Relaxed structures from a DFT study of Cu at the Σ13 (31-40)[0001] symmetric tilt grain boundary in hcp Ru

They can include metastable forms and reference structures, such as a clean host or a free molecule. Learned potentials proposed many of the starting structures, and made any amorphous part.

A slab (1 Cu and 144 Ru atoms, net moment 2.9 μB), relaxed in r2SCAN with the first 24 atoms held:
145
Lattice="8.5247 0 0 4.2623 9.7498 0 0 0 35.93" pbc="T T F"
Ru 5.33 7.684 16.009
Ru 9.592 7.684 16.009
Ru 3.198 2.045 16.14
Ru 7.461 2.045 16.14
Ru 1.067 0.569 16.972
Ru 5.33 0.569 16.972
Ru 3.198 4.705 17.089
Ru 7.461 4.705 17.089
Ru 5.33 3.214 17.297
Ru 9.592 3.214 17.297
Ru 3.198 7.139 17.406
Ru 7.461 7.139 17.406
Ru 3.198 2.265 18.526
Ru 7.461 2.265 18.526
Ru 5.33 8.091 18.634
Ru 9.592 8.091 18.634
Ru 7.461 9.581 18.842
Ru 11.723 9.581 18.842
Ru 5.33 5.447 18.957
Ru 9.592 5.447 18.957
Ru 3.198 6.922 19.791
Ru 7.461 6.922 19.791
Ru 5.33 2.812 19.922
Ru 9.592 2.812 19.922
Cu 7.459 8.89 6.008
Ru 5.295 7.47 6.485
Ru 9.622 7.47 6.485
Ru 3.198 1.689 6.685
Ru 7.459 1.684 6.702
Ru 1.044 0.083 7.042
Ru 5.351 0.083 7.042
Ru 3.197 4.259 7.244
Ru 7.46 4.255 7.252
Ru 5.322 2.841 7.649
Ru 9.597 2.84 7.649
Ru 7.459 6.94 7.84
Ru 3.196 6.94 7.878
Ru 5.33 5.452 8.272
Ru 9.591 5.453 8.272
Ru 11.722 9.546 8.518
Ru 7.46 9.564 8.522
Ru 5.335 8.075 8.966
Ru 9.584 8.075 8.966
Ru 3.198 2.461 9.147
Ru 7.46 2.457 9.14
Ru 1.062 0.967 9.567
Ru 5.333 0.967 9.567
Ru 3.198 5.074 9.769
Ru 7.46 5.075 9.765
Ru 5.33 3.579 10.229
Ru 9.59 3.579 10.229
Ru 7.46 7.686 10.472
Ru 11.723 7.688 10.475
Ru 5.331 6.188 10.861
Ru 9.59 6.188 10.861
Ru 3.198 0.566 11.072
Ru 7.46 0.562 11.081
Ru 5.329 8.825 11.572
Ru 9.591 8.825 11.572
Ru 3.198 3.192 11.775
Ru 7.46 3.192 11.776
Ru 1.068 1.683 12.155
Ru 5.328 1.684 12.155
Ru 3.198 5.81 12.366
Ru 7.46 5.811 12.366
Ru 5.328 4.324 12.872
Ru 9.591 4.324 12.872
Ru 7.46 8.44 13.088
Ru 11.722 8.441 13.089
Ru 5.329 6.937 13.44
Ru 9.592 6.937 13.44
Ru 7.46 1.293 13.65
Ru 3.198 1.292 13.653
Ru 5.329 9.571 14.221
Ru 9.591 9.571 14.221
Ru 3.198 3.932 14.375
Ru 7.46 3.932 14.375
Ru 1.068 2.425 14.729
Ru 5.329 2.425 14.729
Ru 3.198 6.528 14.93
Ru 7.46 6.528 14.929
Ru 5.329 5.077 15.479
Ru 9.592 5.077 15.479
Ru 7.46 9.199 15.751
Ru 11.723 9.199 15.751
Ru 3.198 4.327 20.178
Ru 7.46 4.327 20.178
Ru 1.067 0.204 20.453
Ru 5.329 0.204 20.453
Ru 3.198 1.655 21.001
Ru 7.46 1.655 21.001
Ru 5.33 7.302 21.201
Ru 9.592 7.302 21.202
Ru 7.46 8.809 21.554
Ru 11.722 8.809 21.554
Ru 5.329 4.699 21.71
Ru 9.592 4.699 21.71
Ru 3.198 6.171 22.283
Ru 7.46 6.17 22.283
Ru 1.067 2.063 22.49
Ru 5.329 2.063 22.49
Ru 3.198 3.568 22.841
Ru 7.46 3.568 22.841
Ru 5.329 9.2 23.059
Ru 9.591 9.199 23.059
Ru 3.198 0.937 23.564
Ru 7.46 0.937 23.564
Ru 5.329 6.56 23.779
Ru 9.592 6.56 23.779
Ru 7.46 8.07 24.159
Ru 11.723 8.07 24.159
Ru 5.329 3.954 24.353
Ru 9.591 3.954 24.353
Ru 3.198 5.44 24.853
Ru 7.46 5.44 24.853
Ru 1.067 1.313 25.067
Ru 5.329 1.313 25.067
Ru 3.198 2.816 25.449
Ru 7.46 2.816 25.449
Ru 5.329 8.462 25.707
Ru 9.591 8.462 25.707
Ru 3.198 0.206 26.168
Ru 7.461 0.206 26.168
Ru 5.329 5.846 26.362
Ru 9.591 5.846 26.362
Ru 7.46 7.339 26.79
Ru 11.723 7.339 26.79
Ru 5.329 3.2 26.95
Ru 9.591 3.2 26.95
Ru 3.197 4.67 27.437
Ru 7.46 4.67 27.437
Ru 1.067 0.572 27.659
Ru 5.329 0.572 27.658
Ru 3.196 2.08 28.069
Ru 7.459 2.08 28.069
Ru 5.329 7.712 28.282
Ru 9.591 7.712 28.282
Ru 7.46 9.136 28.684
Ru 11.722 9.136 28.684
Ru 5.329 4.927 28.871
Ru 9.591 4.928 28.871
Ru 3.197 6.566 29.231
Ru 7.46 6.566 29.231
Ru 5.328 2.649 29.432
Ru 9.591 2.65 29.432

A slab (1 Cu and 143 Ru atoms, net moment 3.7 μB), relaxed in r2SCAN with the first 24 atoms held:
144
Lattice="8.5247 0 0 4.2623 9.7498 0 0 0 35.93" pbc="T T F"
Ru 5.33 7.684 16.009
Ru 9.592 7.684 16.009
Ru 3.198 2.045 16.14
Ru 7.461 2.045 16.14
Ru 1.067 0.569 16.972
Ru 5.33 0.569 16.972
Ru 3.198 4.705 17.089
Ru 7.461 4.705 17.089
Ru 5.33 3.214 17.297
Ru 9.592 3.214 17.297
Ru 3.198 7.139 17.406
Ru 7.461 7.139 17.406
Ru 3.198 2.265 18.526
Ru 7.461 2.265 18.526
Ru 5.33 8.091 18.634
Ru 9.592 8.091 18.634
Ru 7.461 9.581 18.842
Ru 11.723 9.581 18.842
Ru 5.33 5.447 18.957
Ru 9.592 5.447 18.957
Ru 3.198 6.922 19.791
Ru 7.461 6.922 19.791
Ru 5.33 2.812 19.922
Ru 9.592 2.812 19.922
Ru 5.329 7.522 6.499
Ru 9.589 7.522 6.499
Ru 3.197 1.688 6.7
Ru 7.46 1.688 6.7
Ru 1.067 0.05 7.06
Ru 5.329 0.05 7.06
Ru 3.198 4.258 7.247
Ru 7.46 4.258 7.247
Ru 5.329 2.834 7.649
Ru 9.591 2.834 7.649
Ru 3.197 6.953 7.861
Ru 7.459 6.952 7.862
Ru 5.329 5.445 8.273
Ru 9.592 5.445 8.273
Ru 7.46 9.542 8.494
Ru 11.722 9.542 8.494
Ru 5.329 8.072 8.981
Ru 9.591 8.072 8.981
Ru 3.198 2.461 9.142
Ru 7.46 2.461 9.142
Ru 1.067 0.968 9.569
Ru 5.329 0.968 9.569
Ru 3.198 5.079 9.764
Ru 7.461 5.078 9.764
Ru 5.329 3.585 10.224
Ru 9.591 3.585 10.224
Ru 7.46 7.688 10.482
Ru 11.723 7.688 10.482
Ru 5.33 6.185 10.864
Ru 9.592 6.185 10.864
Ru 3.198 0.563 11.078
Ru 7.46 0.563 11.078
Ru 5.329 8.826 11.578
Ru 9.591 8.827 11.578
Ru 3.198 3.193 11.772
Ru 7.46 3.193 11.772
Ru 1.067 1.683 12.152
Ru 5.329 1.683 12.152
Ru 3.198 5.81 12.367
Ru 7.46 5.81 12.367
Ru 5.329 4.322 12.872
Ru 9.591 4.322 12.872
Ru 7.46 8.441 13.09
Ru 11.722 8.441 13.09
Ru 5.329 6.936 13.441
Ru 9.592 6.936 13.441
Ru 3.198 1.294 13.648
Ru 7.46 1.294 13.648
Ru 5.329 9.572 14.221
Ru 9.592 9.572 14.221
Ru 3.198 3.932 14.377
Ru 7.46 3.932 14.377
Ru 1.067 2.425 14.729
Ru 5.33 2.425 14.73
Ru 3.198 6.528 14.931
Ru 7.46 6.527 14.931
Ru 5.329 5.077 15.479
Ru 9.592 5.077 15.479
Ru 7.461 9.199 15.752
Ru 11.723 9.199 15.752
Ru 3.198 4.326 20.18
Ru 7.461 4.326 20.18
Ru 1.067 0.205 20.452
Ru 5.329 0.206 20.453
Ru 3.198 1.655 21
Ru 7.46 1.656 21
Ru 5.33 7.302 21.202
Ru 9.592 7.3 21.202
Ru 7.461 8.809 21.553
Ru 11.721 8.809 21.553
Ru 5.329 4.698 21.707
Ru 9.592 4.699 21.71
Ru 3.197 6.169 22.282
Ru 7.462 6.168 22.282
Ru 1.067 2.064 22.49
Ru 5.329 2.063 22.49
Ru 3.195 3.569 22.842
Ru 7.464 3.569 22.842
Ru 5.329 9.198 23.054
Ru 9.591 9.196 23.061
Ru 3.196 0.936 23.56
Ru 7.462 0.936 23.56
Ru 5.329 6.562 23.776
Ru 9.592 6.558 23.775
Ru 7.458 8.067 24.156
Ru 11.725 8.067 24.157
Ru 9.591 3.938 24.383
Ru 5.329 3.953 24.356
Ru 3.199 5.437 24.852
Ru 7.46 5.437 24.852
Ru 1.067 1.313 25.076
Ru 5.329 1.313 25.061
Ru 3.2 2.816 25.46
Ru 7.459 2.816 25.459
Ru 5.329 8.469 25.706
Ru 9.591 8.457 25.699
Ru 3.205 0.203 26.158
Ru 7.454 0.205 26.158
Ru 5.329 5.84 26.36
Ru 9.591 5.836 26.381
Ru 7.459 7.331 26.788
Ru 11.724 7.331 26.788
Ru 5.329 3.212 26.948
Ru 9.591 3.219 26.951
Ru 3.201 4.675 27.423
Ru 7.456 4.676 27.424
Ru 1.067 0.567 27.657
Ru 5.33 0.554 27.655
Ru 3.241 2.064 28.046
Ru 7.413 2.065 28.048
Ru 5.329 7.723 28.271
Ru 9.591 7.684 28.286
Ru 7.466 9.148 28.664
Ru 11.717 9.149 28.665
Ru 5.329 4.937 28.887
Ru 9.592 5.021 28.878
Ru 3.23 6.579 29.239
Ru 7.427 6.579 29.239
Cu 9.589 2.503 29.406
Ru 5.328 2.631 29.433

A slab (1 Cu and 143 Ru atoms, net moment 0.7 μB), relaxed in r2SCAN with the first 24 atoms held:
144
Lattice="8.5247 0 0 4.2623 9.7498 0 0 0 35.93" pbc="T T F"
Ru 5.33 7.684 16.009
Ru 9.592 7.684 16.009
Ru 3.198 2.045 16.14
Ru 7.461 2.045 16.14
Ru 1.067 0.569 16.972
Ru 5.33 0.569 16.972
Ru 3.198 4.705 17.089
Ru 7.461 4.705 17.089
Ru 5.33 3.214 17.297
Ru 9.592 3.214 17.297
Ru 3.198 7.139 17.406
Ru 7.461 7.139 17.406
Ru 3.198 2.265 18.526
Ru 7.461 2.265 18.526
Ru 5.33 8.091 18.634
Ru 9.592 8.091 18.634
Ru 7.461 9.581 18.842
Ru 11.723 9.581 18.842
Ru 5.33 5.447 18.957
Ru 9.592 5.447 18.957
Ru 3.198 6.922 19.791
Ru 7.461 6.922 19.791
Ru 5.33 2.812 19.922
Ru 9.592 2.812 19.922
Ru 5.328 7.522 6.499
Ru 9.591 7.522 6.499
Ru 3.197 1.688 6.7
Ru 7.46 1.688 6.7
Ru 1.067 0.05 7.06
Ru 5.329 0.05 7.06
Ru 3.198 4.258 7.247
Ru 7.46 4.258 7.247
Ru 5.329 2.834 7.649
Ru 9.591 2.834 7.649
Ru 3.196 6.953 7.862
Ru 7.459 6.953 7.862
Ru 5.33 5.445 8.273
Ru 9.592 5.445 8.273
Ru 7.46 9.543 8.494
Ru 11.722 9.543 8.494
Ru 5.329 8.072 8.981
Ru 9.591 8.072 8.981
Ru 3.198 2.462 9.142
Ru 7.46 2.462 9.142
Ru 1.067 0.969 9.569
Ru 5.329 0.969 9.569
Ru 3.198 5.079 9.763
Ru 7.461 5.079 9.764
Ru 5.329 3.585 10.224
Ru 9.591 3.585 10.224
Ru 7.46 7.689 10.482
Ru 11.723 7.689 10.482
Ru 5.329 6.186 10.864
Ru 9.592 6.186 10.864
Ru 3.198 0.563 11.078
Ru 7.46 0.563 11.078
Ru 5.329 8.827 11.578
Ru 9.591 8.827 11.578
Ru 3.198 3.193 11.772
Ru 7.46 3.193 11.772
Ru 1.067 1.683 12.152
Ru 5.329 1.683 12.152
Ru 3.198 5.81 12.367
Ru 7.46 5.81 12.367
Ru 5.329 4.322 12.873
Ru 9.591 4.322 12.872
Ru 7.46 8.441 13.09
Ru 11.722 8.441 13.09
Ru 5.329 6.936 13.441
Ru 9.592 6.936 13.441
Ru 3.198 1.294 13.648
Ru 7.46 1.294 13.648
Ru 5.329 9.572 14.222
Ru 9.592 9.572 14.222
Ru 3.198 3.932 14.377
Ru 7.46 3.932 14.377
Ru 1.067 2.425 14.729
Ru 5.33 2.425 14.73
Ru 3.198 6.528 14.93
Ru 7.46 6.528 14.93
Ru 5.329 5.077 15.479
Ru 9.592 5.077 15.479
Ru 7.461 9.199 15.752
Ru 11.723 9.199 15.753
Ru 3.198 4.327 20.18
Ru 7.46 4.327 20.177
Ru 1.067 0.204 20.454
Ru 5.329 0.204 20.454
Ru 3.198 1.657 21.002
Ru 7.46 1.655 21.003
Ru 5.329 7.303 21.201
Ru 9.592 7.303 21.202
Ru 7.46 8.81 21.555
Ru 11.722 8.809 21.551
Ru 5.329 4.699 21.711
Ru 9.591 4.699 21.711
Ru 3.198 6.173 22.281
Ru 7.46 6.171 22.282
Ru 1.067 2.064 22.491
Ru 5.329 2.064 22.491
Ru 3.198 3.565 22.84
Ru 7.46 3.568 22.84
Ru 5.325 9.198 23.059
Ru 9.595 9.198 23.06
Ru 3.198 0.937 23.56
Ru 7.46 0.936 23.561
Ru 5.333 6.558 23.777
Ru 9.588 6.558 23.777
Ru 7.46 8.072 24.162
Ru 11.722 8.07 24.184
Ru 5.33 3.954 24.354
Ru 9.589 3.954 24.354
Ru 3.198 5.436 24.853
Ru 7.46 5.439 24.853
Ru 1.067 1.311 25.064
Ru 5.329 1.312 25.064
Ru 7.46 2.814 25.448
Ru 3.198 2.822 25.461
Ru 5.333 8.462 25.717
Ru 9.586 8.461 25.716
Ru 3.198 0.204 26.168
Ru 7.46 0.208 26.176
Ru 9.59 5.85 26.357
Ru 5.329 5.85 26.356
Ru 11.722 7.33 26.733
Ru 7.46 7.345 26.794
Ru 5.329 3.193 26.956
Ru 9.591 3.193 26.956
Ru 3.197 4.664 27.404
Ru 7.459 4.667 27.429
Ru 1.076 0.58 27.656
Ru 5.321 0.58 27.657
Ru 3.197 2.077 28.076
Ru 7.459 2.068 28.078
Ru 5.322 7.694 28.286
Ru 9.598 7.693 28.287
Ru 7.461 9.142 28.678
Ru 11.722 9.112 28.666
Ru 5.369 4.942 28.855
Ru 9.551 4.943 28.854
Cu 3.198 6.52 29.191
Ru 7.459 6.573 29.231
Ru 5.328 2.66 29.432
Ru 9.591 2.66 29.432
